Relaxed structures from a DFT study of one HCl molecule in organosilicate glass (SiCOH) with CH2 as a quarter of its bridges (modelled as Si32C16O48H32)

They can include metastable forms, forms that only their symmetry keeps from distorting, and reference structures, such as a clean host or a free molecule. Many lattices were held, and may come from another functional. Learned potentials proposed many of the starting structures, and made any amorphous part.

A cell of the film with one added HCl (16 C, 1 Cl, 33 H, 48 O and 32 Si atoms), relaxed in r2SCAN+rVV10:
130
Lattice="12.08 0.0068 0.0927 0.0092 11.5785 -0.2185 0.0942 -0.2168 11.8765" pbc="T T T"
O 8.803 7.136 0.025
O 11.399 1.354 0.064
O 8.519 0.613 0.179
O 2.377 2.039 0.387
H 10.273 3.94 0.352
H 1.246 9.558 0.402
C 6.636 5.432 0.474
Si 8.49 5.636 0.655
O 11.202 7.983 0.722
H 3.869 6.69 0.768
Si 3.249 0.824 1.021
Si 1.511 3.275 0.99
O 4.72 1.343 1.393
C 1.447 9.321 1.445
H 2.479 8.959 1.508
Si 8.262 1.022 1.739
Si 11.397 1.455 1.685
O 7.14 2.217 1.715
O 1.084 6.532 1.834
C 4.013 6.458 1.835
Si 0.264 7.956 1.813
O 0.312 2.7 1.912
O 2.42 4.212 1.899
H 6.866 10.657 1.904
Si 5.548 5.388 1.988
O 11.982 0.063 2.281
O 5.174 3.827 2.316
H 4.236 7.412 2.332
O 2.543 0.276 2.375
Si 5.649 2.283 2.369
Si 2.409 5.745 2.403
C 9.114 5.799 2.423
H 9.667 6.746 2.414
Si 1.274 10.87 2.406
C 9.782 1.779 2.468
H 9.61 2.862 2.474
C 7.609 11.181 2.527
H 9.86 5.031 2.668
H 8.412 10.455 2.722
O 6.374 5.995 3.278
H 9.871 1.479 3.523
H 10.691 8.906 3.477
C 11.579 8.265 3.581
Si 7.904 5.858 3.821
O 2.273 5.603 4.02
H 11.256 7.324 4.044
O 1.172 10.548 3.998
C 5.674 1.594 4.085
H 4.805 10.211 4.132
Si 6.751 0.075 4.347
H 4.651 1.379 4.422
O 8.076 4.416 4.608
O 2.104 8.164 4.582
Si 0.739 9.095 4.61
H 6.22 9.275 4.56
H 6.044 2.395 4.741
H 7.933 8.185 4.685
C 5.715 10.23 4.756
C 8.188 7.2 5.092
Si 2.207 6.663 5.214
H 9.275 7.235 5.282
O 7.959 0.369 5.455
O 0.881 6.458 6.132
O 3.509 6.486 6.136
Si 8.369 4.118 6.164
H 0.553 1.81 6.261
H 0.814 3.547 6.447
O 9.971 4.009 6.437
C 0.165 9.23 6.359
H 11.231 9.655 6.487
Si 5.088 10.22 6.486
O 7.678 2.722 6.603
O 4.076 8.972 6.743
Si 8.342 1.243 6.755
Si 7.472 6.908 6.789
O 9.95 1.451 6.93
O 5.879 7.104 6.946
H 0.832 9.92 6.894
O 4.263 0.023 6.987
C 0.429 2.653 6.954
O 7.692 5.291 7.053
Si 4.33 7.426 7.155
Si 0.252 7.563 7.166
Si 10.702 2.855 7.353
O 10.877 6.99 7.626
H 8.547 8.894 7.695
O 6.245 10.114 7.654
O 7.828 0.577 8.116
C 8.292 7.911 8.106
O 2.896 1.793 8.284
H 6.453 4.657 8.253
Si 3.857 0.517 8.492
Si 1.411 2.402 8.499
O 1.217 7.678 8.457
O 3.808 7.178 8.671
Si 6.792 11.23 8.725
Si 9.761 7.094 8.8
O 10.354 3.205 8.923
H 7.553 8.083 8.898
Cl 5.42 4.298 8.959
H 10.603 10.39 9.009
O 2.997 10.887 8.953
O 1.671 3.875 9.134
H 9.949 0.444 9.209
O 9.289 5.61 9.261
H 5.756 1.773 9.427
C 5.392 0.741 9.507
O 0.581 1.429 9.506
Si 2.428 7.424 9.49
C 10.377 11.252 9.65
O 7.643 10.497 9.909
Si 10.207 4.468 9.958
O 10.472 7.882 10.042
O 11.657 5.216 10.1
Si 1.11 4.817 10.311
O 2.047 6.143 10.418
O 2.62 8.737 10.421
Si 2.488 10.352 10.382
Si 11.917 0.373 10.575
H 5.163 0.565 10.563
O 0.932 10.764 10.599
Si 8.999 10.785 10.803
H 8.845 3.181 11.533
C 9.517 4.047 11.613
Si 10.042 8.013 11.604
O 3.402 10.998 11.569
O 1.055 3.96 11.664
H 6.417 6.055 11.714
O 9.403 9.502 11.741
H 6.519 4.313 11.762

A cell of the film with one added HCl (16 C, 1 Cl, 33 H, 48 O and 32 Si atoms), relaxed in r2SCAN+rVV10:
130
Lattice="12.08 0.0068 0.0927 0.0092 11.5785 -0.2185 0.0942 -0.2168 11.8765" pbc="T T T"
O 8.801 7.119 0.046
O 8.537 0.612 0.18
O 2.391 2.043 0.399
H 10.287 3.938 0.352
H 1.256 9.555 0.411
C 6.635 5.406 0.464
Si 8.49 5.614 0.664
H 3.857 6.641 0.734
O 11.196 7.986 0.73
Si 3.253 0.82 1.029
Si 1.516 3.272 1.002
O 4.728 1.321 1.397
H 2.476 8.957 1.531
C 1.445 9.32 1.457
Si 8.271 1.014 1.74
Si 11.391 1.453 1.674
O 7.146 2.205 1.701
C 4.008 6.437 1.806
O 1.077 6.536 1.845
Si 0.254 7.96 1.821
O 0.309 2.693 1.907
O 2.403 4.207 1.937
H 6.892 10.634 1.9
Si 5.541 5.364 1.979
O 11.973 0.056 2.257
O 5.168 3.803 2.306
H 4.244 7.403 2.273
O 2.535 0.277 2.38
Si 5.66 2.262 2.369
Si 2.406 5.749 2.404
C 9.095 5.766 2.439
H 9.655 6.709 2.437
Si 1.263 10.877 2.405
C 9.784 1.778 2.47
H 9.609 2.86 2.477
C 7.634 11.16 2.522
H 9.832 4.993 2.688
H 8.446 10.443 2.706
O 6.352 5.978 3.271
H 9.883 1.477 3.523
H 10.667 8.906 3.469
C 11.561 8.276 3.585
Si 7.877 5.83 3.836
O 2.289 5.643 4.027
O 1.134 10.578 4.002
C 5.722 1.577 4.077
H 11.24 7.336 4.054
H 4.819 10.215 4.139
Si 6.782 0.055 4.344
H 4.71 1.404 4.464
O 8.032 4.391 4.623
O 2.084 8.213 4.585
Si 0.703 9.128 4.615
H 6.22 9.263 4.586
H 6.133 2.384 4.698
H 7.902 8.165 4.681
C 5.727 10.227 4.767
C 8.16 7.183 5.095
Si 2.183 6.715 5.204
H 9.248 7.22 5.277
O 7.994 0.34 5.452
O 0.872 6.489 6.13
O 3.498 6.542 6.128
H 0.56 1.837 6.244
Si 8.34 4.106 6.185
H 4.132 4.895 6.215
O 9.956 3.997 6.42
C 0.135 9.253 6.367
H 0.823 3.572 6.452
Cl 4.614 3.721 6.485
H 11.198 9.67 6.501
Si 5.091 10.244 6.493
O 7.693 2.686 6.617
Si 8.376 1.219 6.75
Si 7.465 6.879 6.804
O 4.069 9.002 6.763
O 9.981 1.437 6.926
C 0.431 2.672 6.944
H 0.798 9.949 6.9
O 4.267 0.049 6.982
O 5.866 7.101 6.952
O 7.711 5.288 7.072
Si 4.335 7.465 7.173
Si 0.236 7.586 7.174
Si 10.702 2.862 7.34
O 10.874 6.996 7.641
H 8.536 8.889 7.687
O 6.226 10.131 7.678
O 7.876 0.539 8.111
C 8.28 7.91 8.109
O 2.865 1.77 8.32
Si 3.865 0.53 8.493
Si 1.391 2.404 8.498
O 1.222 7.699 8.452
O 3.802 7.156 8.674
Si 6.802 11.25 8.729
Si 9.748 7.094 8.809
O 10.354 3.212 8.912
H 7.543 8.091 8.9
H 10.612 10.338 9.038
O 3.058 10.872 8.965
O 1.661 3.874 9.137
H 9.956 0.39 9.189
H 5.784 1.843 9.286
O 9.287 5.613 9.279
C 5.42 0.821 9.465
O 0.542 1.433 9.49
Si 2.421 7.426 9.493
C 10.378 11.216 9.654
O 7.62 10.511 9.931
Si 10.203 4.463 9.959
O 11.653 5.21 10.117
O 10.461 7.879 10.054
Si 1.106 4.814 10.317
O 2.037 6.146 10.417
O 2.628 8.735 10.425
Si 2.506 10.353 10.384
H 5.213 0.738 10.538
Si 11.91 0.365 10.567
O 0.952 10.776 10.58
Si 8.993 10.774 10.81
H 8.863 3.157 11.548
C 9.523 4.032 11.618
Si 10.029 8.003 11.615
O 3.41 10.995 11.578
O 1.078 3.967 11.676
H 6.421 6.032 11.705
H 6.524 4.281 11.758
O 9.378 9.488 11.751
O 11.49 1.135 11.93

A cell of the film with one added HCl (16 C, 1 Cl, 33 H, 48 O and 32 Si atoms), relaxed in r2SCAN+rVV10:
130
Lattice="12.08 0.0068 0.0927 0.0092 11.5785 -0.2185 0.0942 -0.2168 11.8765" pbc="T T T"
O 8.804 7.121 0.044
O 8.543 0.612 0.184
O 2.387 2.055 0.4
H 10.315 3.96 0.355
H 1.263 9.566 0.41
C 6.649 5.385 0.462
Si 8.501 5.615 0.666
H 3.877 6.617 0.696
O 11.201 7.989 0.722
Si 3.251 0.828 1.025
Si 1.512 3.283 1.004
O 4.727 1.334 1.385
H 2.478 8.964 1.535
C 1.448 9.33 1.457
Si 8.273 1.009 1.745
Si 11.39 1.462 1.672
O 7.148 2.201 1.705
C 4.021 6.435 1.772
O 1.079 6.55 1.848
Si 0.253 7.975 1.818
O 0.305 2.705 1.909
O 2.401 4.215 1.945
H 6.902 10.621 1.893
Si 5.552 5.359 1.973
O 11.978 0.066 2.248
H 4.26 7.408 2.221
O 5.175 3.803 2.329
O 2.539 0.287 2.38
Si 5.663 2.256 2.371
Si 2.415 5.768 2.381
C 9.103 5.774 2.44
H 9.66 6.719 2.438
Si 1.266 10.888 2.405
C 9.785 1.778 2.475
H 9.603 2.858 2.489
C 7.641 11.147 2.52
H 9.842 5.002 2.692
H 8.457 10.432 2.698
O 6.359 5.991 3.259
H 9.889 1.47 3.526
H 10.66 8.922 3.458
C 11.553 8.29 3.577
Si 7.881 5.838 3.833
O 2.335 5.662 4.013
H 11.23 7.351 4.046
O 1.127 10.59 4
C 5.704 1.536 4.066
H 4.824 10.177 4.144
Si 6.78 0.03 4.341
H 4.683 1.312 4.399
O 8.028 4.395 4.616
O 2.078 8.221 4.56
Si 0.699 9.136 4.609
H 6.225 9.238 4.612
H 6.054 2.332 4.738
H 7.93 8.169 4.691
H 3.334 4.177 4.845
C 5.729 10.203 4.774
C 8.17 7.181 5.099
Si 2.202 6.733 5.204
H 9.258 7.2 5.288
O 7.981 0.331 5.455
Cl 3.605 3.401 5.84
O 0.869 6.492 6.099
O 3.496 6.565 6.126
H 0.554 1.867 6.241
Si 8.321 4.107 6.181
O 9.932 4 6.438
C 0.134 9.25 6.362
H 0.789 3.595 6.481
H 11.196 9.664 6.498
Si 5.09 10.238 6.502
O 7.658 2.688 6.597
Si 8.35 1.224 6.747
Si 7.46 6.881 6.803
O 4.062 9.01 6.791
O 9.955 1.443 6.922
H 0.795 9.945 6.899
O 4.275 0.051 6.985
C 0.407 2.685 6.959
O 5.87 7.131 6.951
O 7.669 5.28 7.064
Si 4.33 7.459 7.171
Si 0.241 7.577 7.159
Si 10.68 2.859 7.35
O 10.882 6.983 7.636
H 8.541 8.882 7.683
O 6.232 10.134 7.682
O 7.856 0.56 8.117
C 8.289 7.902 8.106
O 2.879 1.793 8.303
O 1.232 7.688 8.434
Si 3.861 0.536 8.491
Si 1.395 2.413 8.495
O 3.812 7.15 8.682
Si 6.796 11.254 8.735
Si 9.756 7.086 8.803
O 10.332 3.197 8.925
H 7.554 8.084 8.9
H 10.612 10.359 9.026
O 3.031 10.894 8.96
O 1.677 3.875 9.148
H 9.949 0.409 9.193
H 5.774 1.838 9.32
O 9.287 5.607 9.274
C 5.408 0.814 9.48
O 0.562 1.434 9.494
Si 2.425 7.428 9.484
C 10.377 11.231 9.651
O 7.624 10.517 9.932
Si 10.201 4.459 9.96
O 10.468 7.872 10.048
O 11.655 5.202 10.1
Si 1.109 4.82 10.316
O 2.031 6.157 10.419
O 2.621 8.744 10.411
Si 2.494 10.361 10.38
H 5.194 0.715 10.55
Si 11.91 0.376 10.567
O 0.94 10.777 10.588
Si 8.997 10.779 10.807
H 8.89 3.153 11.571
C 9.54 4.037 11.627
Si 10.034 8.004 11.608
O 3.401 11.003 11.573
O 1.077 3.986 11.684
H 6.427 5.995 11.687
O 9.384 9.489 11.741
H 6.553 4.247 11.772
O 11.488 1.152 11.927

A cell of the film with one added HCl (16 C, 1 Cl, 33 H, 48 O and 32 Si atoms), relaxed in r2SCAN+rVV10:
130
Lattice="12.08 0.0068 0.0927 0.0092 11.5785 -0.2185 0.0942 -0.2168 11.8765" pbc="T T T"
O 8.802 7.058 0.025
O 8.537 0.547 0.173
H 10.318 3.91 0.339
O 2.382 1.991 0.365
C 6.645 5.322 0.443
H 1.283 9.482 0.39
Si 8.496 5.554 0.65
H 3.883 6.569 0.677
O 11.198 7.938 0.697
Si 3.238 0.766 1.004
Si 1.508 3.218 0.978
O 4.715 1.266 1.37
C 1.45 9.26 1.441
H 2.479 8.897 1.543
Si 11.382 1.398 1.643
Si 8.267 0.943 1.734
O 7.138 2.13 1.694
C 4.018 6.375 1.752
O 1.078 6.479 1.778
Si 0.255 7.901 1.788
O 0.307 2.63 1.886
O 2.404 4.153 1.903
H 6.895 10.558 1.884
Si 5.544 5.298 1.954
O 11.959 -0.011 2.2
H 4.256 7.343 2.214
O 5.174 3.739 2.301
O 2.515 0.227 2.353
Si 5.65 2.193 2.354
Si 2.408 5.704 2.351
C 9.099 5.711 2.423
H 9.661 6.653 2.421
Si 1.246 10.821 2.376
C 9.781 1.715 2.455
H 9.598 2.796 2.469
C 7.634 11.082 2.512
H 9.835 4.936 2.674
H 8.447 10.365 2.694
O 6.355 5.928 3.238
H 10.651 8.817 3.433
H 9.893 1.409 3.505
C 11.557 8.203 3.552
Si 7.875 5.778 3.814
O 2.284 5.633 3.966
H 11.252 7.258 4.022
O 1.095 10.531 3.972
C 5.684 1.47 4.05
H 4.816 10.101 4.134
Si 6.766 -0.032 4.329
H 4.659 1.235 4.362
O 8.022 4.336 4.602
O 2.076 8.18 4.561
Si 0.686 9.072 4.586
H 6.224 9.176 4.612
H 6.017 2.268 4.727
H 7.939 8.111 4.668
C 5.72 10.139 4.765
C 8.168 7.121 5.079
Si 2.196 6.673 5.172
H 9.256 7.131 5.271
O 7.959 0.274 5.451
Cl 3.516 3.438 5.615
O 0.869 6.433 6.082
O 3.499 6.519 6.085
H 0.53 1.81 6.217
Si 8.305 4.054 6.168
C 0.105 9.186 6.336
O 9.915 3.947 6.433
H 0.771 3.537 6.462
H 11.161 9.585 6.466
Si 5.083 10.18 6.492
H 3.525 2.559 6.557
O 7.64 2.636 6.587
Si 8.331 1.172 6.737
Si 7.451 6.83 6.781
O 4.047 8.964 6.795
O 9.937 1.387 6.909
C 0.391 2.625 6.939
O 5.864 7.096 6.926
H 0.752 9.892 6.876
O 4.272 0.001 6.975
O 7.648 5.227 7.047
Si 4.319 7.404 7.143
Si 0.232 7.515 7.135
Si 10.664 2.802 7.337
O 10.876 6.912 7.616
H 8.538 8.825 7.67
O 6.223 10.082 7.672
O 7.835 0.518 8.113
C 8.284 7.843 8.087
O 2.875 1.745 8.229
O 1.22 7.635 8.412
Si 3.848 0.474 8.482
Si 1.375 2.348 8.474
O 3.801 7.076 8.65
Si 6.783 11.2 8.727
Si 9.751 7.022 8.781
O 10.329 3.13 8.916
H 7.551 8.021 8.882
O 2.993 10.857 8.947
H 10.595 10.298 9.003
O 1.667 3.802 9.132
H 9.939 0.351 9.178
H 5.762 1.779 9.313
O 9.277 5.543 9.254
C 5.389 0.758 9.476
O 0.579 1.343 9.468
Si 2.417 7.363 9.455
C 10.366 11.169 9.631
Si 10.194 4.399 9.944
O 7.613 10.461 9.919
O 10.46 7.81 10.026
O 11.648 5.144 10.072
Si 1.098 4.757 10.297
O 2.025 6.091 10.39
O 2.623 8.681 10.379
Si 2.478 10.295 10.367
Si 11.902 0.304 10.549
H 5.178 0.661 10.546
O 0.921 10.701 10.584
Si 8.989 10.718 10.792
H 8.896 3.09 11.562
C 9.54 3.978 11.613
Si 10.028 7.942 11.586
O 3.39 10.938 11.553
O 1.055 3.913 11.658
H 6.423 5.929 11.663
O 9.375 9.426 11.72
H 6.552 4.181 11.757
O 11.478 1.101 11.895

A cell of the film with one added HCl (16 C, 1 Cl, 33 H, 48 O and 32 Si atoms), relaxed in r2SCAN+rVV10:
130
Lattice="12.08 0.0068 0.0927 0.0092 11.5785 -0.2185 0.0942 -0.2168 11.8765" pbc="T T T"
O 9.244 9.736 -0.073
H 6.525 4.254 0.056
O 8.672 7.144 0.083
O 8.559 0.664 0.261
O 2.378 2.115 0.311
H 0.907 9.669 0.319
H 10.394 4.112 0.39
C 6.635 5.243 0.52
H 3.856 6.393 0.633
Si 8.462 5.616 0.706
O 11.08 7.903 0.745
Si 3.167 0.868 1.002
Si 1.485 3.311 0.956
H 2.293 9.092 1.241
C 1.248 9.402 1.321
O 4.63 1.322 1.462
Si 11.319 1.528 1.655
C 4.012 6.353 1.724
Si 8.249 1.047 1.818
O 7.053 2.162 1.791
O 1.093 6.594 1.789
Si 0.191 7.966 1.777
O 0.29 2.725 1.871
O 2.365 4.219 1.922
Si 5.518 5.286 2.024
H 4.276 7.371 2.024
H 6.949 10.616 1.973
O 11.787 0.104 2.284
O 2.315 0.39 2.289
Si 1.109 10.924 2.334
H 9.52 2.994 2.355
Si 2.392 5.768 2.362
C 9.734 1.926 2.457
Si 5.575 2.203 2.471
O 5.118 3.756 2.459
C 9.059 5.751 2.484
H 9.578 6.718 2.509
C 7.676 11.162 2.594
H 9.834 5.008 2.713
H 8.514 10.474 2.772
Cl 4.249 9.657 2.931
O 6.322 5.954 3.295
H 9.867 1.735 3.531
H 10.617 8.846 3.466
C 11.534 8.245 3.566
H 3.392 9.077 3.745
Si 7.837 5.781 3.878
O 1.066 10.574 3.928
O 2.237 5.686 3.983
H 11.25 7.292 4.032
C 5.585 1.411 4.148
Si 6.877 0.068 4.436
H 4.585 1.007 4.358
H 7.929 8.112 4.638
O 2.063 8.245 4.568
Si 0.649 9.14 4.579
H 6.069 9.343 4.591
O 7.951 4.352 4.703
H 5.759 2.19 4.904
C 8.167 7.149 5.1
Si 2.152 6.72 5.188
C 6.362 10.165 5.248
O 8.14 0.67 5.333
H 9.256 7.153 5.278
H 7.307 9.861 5.722
O 0.812 6.536 6.086
O 3.447 6.542 6.111
H 0.491 1.909 6.225
Si 8.27 4.126 6.277
C 0.102 9.291 6.333
H 0.747 3.643 6.444
O 9.889 4.018 6.484
H 11.168 9.713 6.473
O 4.06 9.027 6.622
Si 5.162 10.23 6.644
Si 8.339 1.281 6.807
O 7.621 2.743 6.834
Si 7.435 6.919 6.795
H 0.773 9.992 6.849
C 0.382 2.735 6.94
O 5.84 7.155 6.883
O 4.353 0.071 6.99
O 9.926 1.477 7.109
O 7.641 5.333 7.125
Si 4.303 7.491 7.095
Si 0.203 7.629 7.153
Si 10.668 2.912 7.411
O 10.838 7.067 7.654
H 8.489 8.943 7.711
O 7.724 0.346 7.956
C 8.231 7.954 8.109
O 5.967 10.047 8.07
O 2.866 1.843 8.196
O 1.209 7.732 8.413
Si 3.878 0.616 8.462
Si 1.385 2.449 8.463
O 3.801 7.241 8.619
Si 9.701 7.144 8.814
Si 6.716 11.277 8.838
H 7.485 8.118 8.896
O 3.046 10.984 8.949
O 10.378 3.274 8.984
O 1.662 3.907 9.128
H 10.55 10.385 9.06
H 9.889 0.432 9.228
H 5.801 1.968 9.236
O 9.269 5.655 9.289
Si 2.424 7.485 9.446
C 5.407 0.971 9.475
O 0.55 1.462 9.453
C 10.338 11.263 9.683
Si 10.225 4.551 9.989
O 7.591 10.622 10.036
O 11.672 5.314 10.076
O 10.368 7.921 10.085
Si 1.114 4.878 10.288
Si 2.489 10.415 10.349
O 2.067 6.195 10.371
O 2.611 8.8 10.369
Si 11.892 0.42 10.544
H 5.163 0.967 10.544
O 0.928 10.823 10.536
Si 8.983 10.829 10.883
H 9.02 3.183 11.611
Si 9.925 8.009 11.646
O 3.376 11.037 11.563
O 1.048 4.043 11.655
C 9.598 4.117 11.662
H 6.354 5.751 11.66
O 11.482 1.193 11.909

A cell of the film with one added HCl (16 C, 1 Cl, 33 H, 48 O and 32 Si atoms), relaxed in r2SCAN+rVV10:
130
Lattice="11.8382 0.1619 0.2626 0.1612 11.999 0.07 0.2624 0.0721 12.0268" pbc="T T T"
C 9.441 9.137 0.27
O 8.106 4.063 0.474
O 4.815 1.422 0.815
H 9.861 10.028 0.759
H 1.399 0.955 0.876
O 8.368 6.609 0.939
O 2.395 9.835 0.981
H 7.468 11.525 1.038
H 4.134 3.861 1.382
Si 5.922 9.699 1.544
Si 8.546 8.109 1.571
H 7.3 2.482 1.735
Si 8.078 5.177 1.658
C 6.73 11.338 1.827
O 7.047 8.612 1.966
Si 5.633 0.883 2.131
H 1.105 4.846 2.132
O 6.627 5.118 2.373
C 4.097 4.066 2.46
H 10.326 4.818 2.465
H 2.488 7.371 2.476
O 4.607 9.54 2.486
Si 2.993 9.668 2.469
C 6.702 2.282 2.632
H 3.932 5.153 2.557
H 7.321 11.155 2.741
H 0.263 3.448 2.821
O 2.36 1.703 2.889
H 10.556 8.324 2.946
C 1.043 4.194 3.013
C 9.361 4.959 2.973
H 1.113 8.307 3.048
Si 5.836 3.866 3.13
C 9.518 8.038 3.164
C 2.201 8.184 3.16
O 2.549 11.045 3.247
Si 2.643 3.287 3.276
H 0.729 11.17 3.272
O 4.621 0.508 3.377
H 7.402 1.984 3.417
H 9.188 4.047 3.561
Cl 11.263 11.407 3.571
Si 3.033 0.452 3.704
H 9.137 8.827 3.827
Si 9.646 6.429 4.102
Si 0.63 5.172 4.518
O 11.199 6.327 4.612
O 3.018 3.295 4.873
O 1.913 6.076 4.922
Si 2.473 7.59 4.868
C 6.038 4.106 4.982
H 6.91 0.766 5.103
H 7.011 4.623 5.052
H 5.291 4.84 5.323
O 4.047 7.546 5.273
O 8.689 6.393 5.436
C 2.64 0.592 5.483
H 1.555 0.445 5.578
H 8.257 1.789 5.62
O 0.33 4.141 5.743
C 7.293 1.365 5.941
O 1.697 8.556 5.907
H 8.914 10.637 5.852
Si 3.116 2.245 6.116
O 6.51 7.643 6.139
H 3.277 11.778 6.103
Si 6.133 2.775 6.289
Si 4.978 7.97 6.516
O 4.639 2.22 6.659
Si 7.896 7.019 6.703
O 4.769 9.541 6.836
H 10.002 11.612 6.802
C 9.114 10.963 6.885
Si 0.978 3.986 7.213
O 11.174 9.036 7.246
Si 7.595 0.147 7.305
O 2.106 2.826 7.253
Si 0.919 8.927 7.264
O 8.729 8.193 7.422
O 6.732 3.427 7.662
O 1.665 5.381 7.682
O 1.323 10.451 7.667
O 6.323 11.432 7.656
O 7.568 5.905 7.83
O 4.551 7.166 7.847
Si 9.694 9.445 7.774
Si 5.062 10.55 8.075
O 3.726 11.42 8.334
O 1.32 7.869 8.436
O 11.618 3.807 8.509
Si 6.877 4.681 8.641
O 8.05 0.862 8.706
Si 2.189 11.17 8.848
Si 1.59 6.355 8.981
O 1.46 0.646 9.177
O 5.397 5.093 9.183
Si 4.579 6.479 9.306
H 3.897 2.265 9.423
O 9.824 9.637 9.394
O 5.376 9.752 9.434
O 3.033 6.278 9.75
O 7.772 4.276 9.915
Si 11.652 4.106 10.114
H 11.178 6.473 10.183
H 2.746 9.19 10.192
Si 7.68 0.713 10.269
C 2.114 10.076 10.313
C 12.096 5.897 10.378
O 5.334 7.379 10.421
O 7.609 8.774 10.398
H 1.08 9.724 10.427
O 6.083 0.735 10.491
Si 1.801 1.597 10.495
C 3.583 2.156 10.47
O 0.896 2.948 10.517
Si 6.006 8.837 10.594
O 10.212 3.762 10.726
Si 8.881 9.741 10.721
H 3.641 3.158 10.916
O 8.413 11.297 10.899
Si 8.659 3.536 11.037
O 8.343 1.944 11.087
H 0.529 5.916 11.163
Si 4.717 0.993 11.331
O 4.14 11.557 11.575
Si 2.62 10.996 11.804
H 0.343 0.282 11.974
C 1.417 0.513 11.963
H 10.57 8.582 12.033
O 5.711 9.423 12.057

A cell of the film with one added HCl (16 C, 1 Cl, 33 H, 48 O and 32 Si atoms), relaxed in r2SCAN+rVV10:
130
Lattice="11.8382 0.1619 0.2626 0.1612 11.999 0.07 0.2624 0.0721 12.0268" pbc="T T T"
C 9.441 9.129 0.262
O 8.084 4.066 0.465
H 9.863 10.02 0.748
O 4.8 1.437 0.804
H 1.459 0.982 0.854
O 8.345 6.61 0.937
O 2.387 9.851 0.993
H 7.427 11.526 1.047
H 4.115 3.8 1.383
Si 5.902 9.686 1.547
Si 8.541 8.109 1.565
H 7.311 2.473 1.728
Si 8.058 5.176 1.653
C 6.685 11.336 1.832
O 7.051 8.624 1.97
Si 5.61 0.897 2.125
H 1.162 4.903 2.157
H 10.309 4.828 2.437
O 6.604 5.11 2.366
C 4.084 4.013 2.459
H 3.907 5.1 2.544
H 2.484 7.36 2.475
O 4.593 9.498 2.485
Si 2.977 9.666 2.485
C 6.708 2.274 2.621
H 7.276 11.158 2.747
H 0.24 3.521 2.768
O 2.257 1.677 2.947
H 10.566 8.303 2.924
H 0.422 1.207 3.021
C 1.049 4.22 3.009
C 9.35 4.961 2.96
H 1.101 8.286 3.05
Si 5.831 3.847 3.125
C 9.524 8.036 3.152
C 2.189 8.17 3.159
Si 2.619 3.272 3.295
O 2.582 11.022 3.286
O 4.586 0.588 3.378
H 7.402 1.965 3.409
Cl 11.006 1.067 3.474
H 9.195 4.042 3.543
Si 3.011 0.428 3.739
H 9.153 8.829 3.815
Si 9.641 6.425 4.092
Si 0.624 5.175 4.525
O 11.191 6.324 4.612
O 3.007 3.284 4.885
O 1.908 6.073 4.937
Si 2.471 7.586 4.867
C 6.032 4.094 4.975
H 7.003 4.612 5.041
H 6.881 0.75 5.105
H 5.284 4.829 5.313
O 4.047 7.54 5.268
O 8.679 6.395 5.423
C 2.647 0.583 5.52
H 1.566 0.417 5.63
H 8.238 1.77 5.602
O 0.323 4.139 5.744
H 8.935 10.649 5.844
C 7.276 1.351 5.936
O 1.703 8.553 5.911
Si 3.11 2.244 6.138
O 6.509 7.648 6.134
H 3.304 11.779 6.137
Si 6.13 2.771 6.289
Si 4.975 7.965 6.512
O 4.633 2.236 6.682
Si 7.895 7.023 6.694
O 4.758 9.534 6.838
H 10.01 11.625 6.815
C 9.126 10.968 6.881
Si 0.965 3.989 7.217
O 11.182 9.035 7.245
O 2.094 2.829 7.266
Si 0.927 8.924 7.268
O 8.733 8.198 7.405
Si 7.755 12.137 7.372
O 6.753 3.426 7.648
O 1.655 5.383 7.682
O 1.328 10.447 7.671
O 6.332 11.407 7.663
O 7.571 5.911 7.823
O 4.555 7.153 7.841
Si 9.7 9.445 7.767
Si 5.062 10.537 8.079
O 3.733 11.416 8.344
O 1.327 7.869 8.442
O 11.603 3.819 8.515
Si 6.89 4.678 8.631
O 8.051 0.857 8.7
Si 2.193 11.167 8.851
Si 1.595 6.354 8.985
O 1.461 0.645 9.169
O 5.406 5.078 9.172
Si 4.587 6.464 9.299
H 3.913 2.244 9.395
O 9.824 9.633 9.388
O 5.365 9.733 9.435
O 3.042 6.266 9.746
O 7.793 4.276 9.9
Si 11.655 4.113 10.121
H 11.187 6.481 10.194
H 2.742 9.191 10.203
Si 7.69 0.712 10.266
C 2.113 10.08 10.322
C 3.597 2.151 10.443
C 12.104 5.902 10.386
O 5.348 7.358 10.414
O 7.608 8.776 10.392
H 1.078 9.731 10.436
O 6.095 0.731 10.496
Si 1.813 1.602 10.477
O 0.91 2.955 10.504
Si 6.006 8.822 10.593
Si 8.883 9.739 10.715
O 10.224 3.77 10.753
H 3.663 3.157 10.876
O 8.424 11.297 10.898
Si 8.665 3.539 11.035
O 8.355 1.945 11.077
H 0.54 5.919 11.171
Si 4.721 0.992 11.321
O 4.149 11.554 11.573
Si 2.627 11.001 11.81
H 0.364 0.322 12.002
C 1.441 0.532 11.958
H 10.568 8.571 12.025
O 5.706 9.402 12.056
